Relaxed structures: P63/mmc Cr2AlC(10-10) on F-43m TiNiSn(110)

2 cells of Cr2AlC(10-10) on 3 of TiNiSn(110), with [1-210] along [001]; the film is strained by +4.3% and −0.8% in the plane and −0.3% along its normal. The learned potential PET-MAD placed the film on the substrate, for up to three pairs of terminations. DFT then relaxed up to 6 Å on each side of the interface, with the rest of the substrate held and the rest of the film rigid, and the same atoms of each slab alone.

The interface (20 Al, 20 C, 40 Cr, 33 Ni, 33 Sn and 33 Ti atoms), relaxed in r2SCAN+rVV10:
179
Lattice="0 5.8931 0 -12.5012 0 0 0 0 48" pbc="T T F"
Sn -12.5 2.871 6.787
Sn -8.333 2.871 6.787
Sn -4.166 2.871 6.787
Ni -10.417 4.353 7.062
Ni -6.25 4.353 7.062
Ni -2.083 4.353 7.062
Ti -8.333 5.792 7.074
Ti -4.166 5.792 7.074
Ti 0.001 5.792 7.074
Sn -10.417 0.012 9.049
Sn -6.25 0.012 9.049
Sn -2.083 0.012 9.049
Ni -8.334 1.463 9.01
Ni -4.167 1.463 9.01
Ni 0 1.463 9.01
Ti -10.415 2.945 8.979
Ti -6.248 2.945 8.979
Ti -2.081 2.945 8.979
Ti -12.5 0.003 11.108
Ti -8.333 0.003 11.108
Ti -4.166 0.003 11.108
Sn -8.335 2.948 11.086
Sn -4.167 2.948 11.086
Sn 0 2.948 11.086
Ni -10.417 4.418 11.105
Ni -6.25 4.418 11.105
Ni -2.083 4.418 11.105
Sn -10.418 0 13.171
Sn -6.251 0 13.171
Sn -2.083 0 13.171
Ni -8.334 1.473 13.171
Ni -4.167 1.473 13.171
Ni 0 1.473 13.171
Ti -10.418 2.947 13.171
Ti -6.251 2.947 13.171
Ti -2.083 2.947 13.171
Ti -8.334 0 15.254
Ti -4.167 0 15.254
Ti 0 0 15.254
Sn -8.334 2.947 15.254
Sn -4.167 2.947 15.254
Sn 0 2.947 15.254
Ni -10.418 4.42 15.254
Ni -6.251 4.42 15.254
Ni -2.083 4.42 15.254
Sn -10.418 0 17.338
Sn -6.251 0 17.338
Sn -2.083 0 17.338
Ni -8.334 1.473 17.338
Ni -4.167 1.473 17.338
Ni 0 1.473 17.338
Ti -10.418 2.947 17.338
Ti -6.251 2.947 17.338
Ti -2.083 2.947 17.338
Ti -8.334 0 19.421
Ti -4.167 0 19.421
Ti 0 0 19.421
Sn -8.334 2.947 19.421
Sn -4.167 2.947 19.421
Sn 0 2.947 19.421
Ni -10.418 4.42 19.421
Ni -6.251 4.42 19.421
Ni -2.083 4.42 19.421
Sn -10.418 0 21.505
Sn -6.251 0 21.505
Sn -2.083 0 21.505
Ni -8.334 1.473 21.505
Ni -4.167 1.473 21.505
Ni 0 1.473 21.505
Ti -10.418 2.947 21.505
Ti -6.251 2.947 21.505
Ti -2.083 2.947 21.505
Ti 0 0.018 23.63
Sn -8.381 2.963 23.553
Sn -4.12 2.963 23.553
Sn 0 2.951 23.577
Ni -10.453 4.437 23.622
Ni -6.251 4.395 23.551
Ni -2.049 4.437 23.622
Ti -8.368 5.886 23.584
Ti -4.134 5.886 23.584
Ni -8.407 1.421 25.546
Ni -4.095 1.421 25.546
Ti -6.251 2.9 25.502
Sn -6.251 0.004 25.608
Ni 0 1.588 25.744
Ti -10.496 2.93 25.676
Ti -2.006 2.93 25.676
Sn -10.572 5.855 25.796
Sn -1.93 5.855 25.796
Sn -8.426 2.914 27.527
Sn -4.077 2.914 27.527
Ni -6.251 4.343 27.561
Ti -8.426 5.891 27.644
Ti -4.076 5.89 27.644
Sn 0 2.921 28.01
Ni -10.464 4.546 28.122
Ni -2.039 4.546 28.121
Ti -0.002 5.755 28.957
Al -6.251 0.035 29.241
Al -6.251 2.712 29.2
C -9.786 5.8 29.517
C -2.717 5.8 29.516
Cr -8.262 4.362 29.724
Cr -4.242 4.362 29.724
Cr -8.364 1.352 29.757
Cr -4.139 1.352 29.757
C -9.491 2.883 30.221
C -3.012 2.883 30.221
Cr -10.409 1.283 30.938
Cr -2.095 1.282 30.939
Cr -10.403 4.459 30.897
Cr -2.101 4.46 30.897
Al -6.252 1.41 31.444
Al -6.252 4.309 31.383
Al -0.001 2.866 31.502
Cr -8.357 5.796 31.832
Cr -4.147 5.795 31.832
Al -0.001 5.789 31.751
Cr -8.414 2.875 31.888
Cr -4.09 2.874 31.889
C -9.469 1.383 32.62
C -3.035 1.383 32.621
C -9.45 4.342 32.632
C -3.054 4.342 32.632
Cr -10.446 5.796 33.439
Cr -2.058 5.796 33.439
Cr -10.475 2.866 33.468
Cr -2.029 2.867 33.468
Al -6.252 2.873 33.624
Al -6.252 5.798 33.601
Cr -8.358 1.394 34.231
Cr -4.146 1.394 34.231
Al -0.001 1.389 34.192
Cr -8.355 4.332 34.243
Cr -4.149 4.332 34.243
Al -0.001 4.333 34.201
C -9.377 2.861 35.071
C -3.127 2.861 35.072
C -9.377 5.808 35.071
C -3.127 5.808 35.072
Cr -10.414 1.384 35.858
Al -6.251 1.392 35.906
Cr -2.09 1.391 35.857
Cr -10.414 4.331 35.858
Al -6.251 4.339 35.906
Cr -2.09 4.338 35.857
Al -12.499 2.865 36.611
Al -12.499 5.811 36.611
Cr -8.296 2.864 36.668
Cr -4.208 2.859 36.668
Cr -8.296 5.81 36.668
Cr -4.208 5.805 36.668
C -9.329 1.391 37.472
C -3.177 1.387 37.473
C -9.329 4.338 37.472
C -3.177 4.334 37.473
Cr -10.384 2.866 38.282
Cr -2.117 2.862 38.277
Cr -10.384 5.812 38.282
Cr -2.117 5.809 38.277
Al -6.252 2.865 38.417
Al -6.252 5.812 38.417
Al -12.497 1.395 38.957
Al -12.497 4.341 38.957
Cr -8.378 1.389 39.081
Cr -4.124 1.387 39.086
Cr -8.378 4.336 39.081
Cr -4.124 4.334 39.086
C -9.294 2.861 40.018
C -3.203 2.862 40.019
C -9.294 5.808 40.018
C -3.203 5.809 40.019
Cr -10.472 1.388 40.444
Cr -2.024 1.389 40.444
Cr -10.472 4.334 40.444
Cr -2.024 4.335 40.444
Al -12.499 2.863 41.313
Al -12.499 5.81 41.313

The strained slab of P63/mmc Cr2AlC(10-10) alone (20 Al, 20 C and 40 Cr atoms), relaxed in r2SCAN+rVV10:
80
Lattice="0 5.8931 0 -12.5012 0 0 0 0 25.6" pbc="T T F"
Al -6.255 2.851 6.485
Al -6.255 5.797 6.485
Cr -8.244 1.377 7.39
Cr -4.266 1.377 7.39
Cr -8.244 4.324 7.39
Cr -4.266 4.323 7.39
C -9.418 2.851 7.829
C -3.092 2.85 7.829
C -9.418 5.797 7.828
C -3.092 5.797 7.829
Cr -10.363 1.377 8.746
Cr -2.148 1.378 8.747
Cr -10.363 4.324 8.746
Cr -2.148 4.324 8.747
Al -6.256 1.378 8.928
Al -6.256 4.324 8.928
Al -0.005 2.851 9.383
Al -0.005 5.797 9.383
Cr -8.356 2.85 9.582
Cr -4.155 2.851 9.581
Cr -8.356 5.797 9.582
Cr -4.155 5.798 9.581
C -9.431 1.377 10.373
C -3.081 1.377 10.373
C -9.431 4.323 10.373
C -3.081 4.324 10.373
Cr -10.452 2.85 11.202
Cr -2.059 2.851 11.202
Cr -10.452 5.796 11.201
Cr -2.059 5.797 11.202
Al -6.256 2.851 11.257
Al -6.256 5.798 11.257
Al -0.005 1.377 11.92
Al -0.005 4.324 11.92
Cr -8.344 1.377 11.989
Cr -4.168 1.377 11.989
Cr -8.344 4.323 11.989
Cr -4.168 4.323 11.989
C -9.381 2.85 12.808
C -3.131 2.85 12.809
C -9.381 5.796 12.808
C -3.131 5.796 12.809
Cr -10.418 1.373 13.595
Al -6.255 1.381 13.643
Cr -2.094 1.38 13.594
Cr -10.418 4.32 13.595
Al -6.255 4.327 13.643
Cr -2.094 4.327 13.594
Al -0.002 2.854 14.347
Al -0.002 5.8 14.347
Cr -4.211 2.847 14.405
Cr -8.3 2.852 14.405
Cr -8.3 5.799 14.405
Cr -4.211 5.794 14.405
C -9.333 1.38 15.209
C -3.18 1.376 15.21
C -9.333 4.327 15.209
C -3.18 4.323 15.21
Cr -10.388 2.855 16.018
Cr -2.121 2.851 16.014
Cr -10.388 5.801 16.018
Cr -2.121 5.797 16.014
Al -6.256 2.854 16.154
Al -6.256 5.801 16.154
Al 0.001 1.383 16.694
Al 0.001 4.33 16.694
Cr -8.382 1.378 16.818
Cr -4.128 1.376 16.822
Cr -8.382 4.325 16.818
Cr -4.128 4.323 16.822
C -9.298 2.85 17.754
C -3.207 2.851 17.755
C -9.298 5.796 17.754
C -3.207 5.797 17.755
Cr -10.476 1.377 18.181
Cr -2.028 1.377 18.181
Cr -10.476 4.323 18.181
Cr -2.028 4.324 18.181
Al -0.002 2.852 19.05
Al -0.002 5.798 19.05
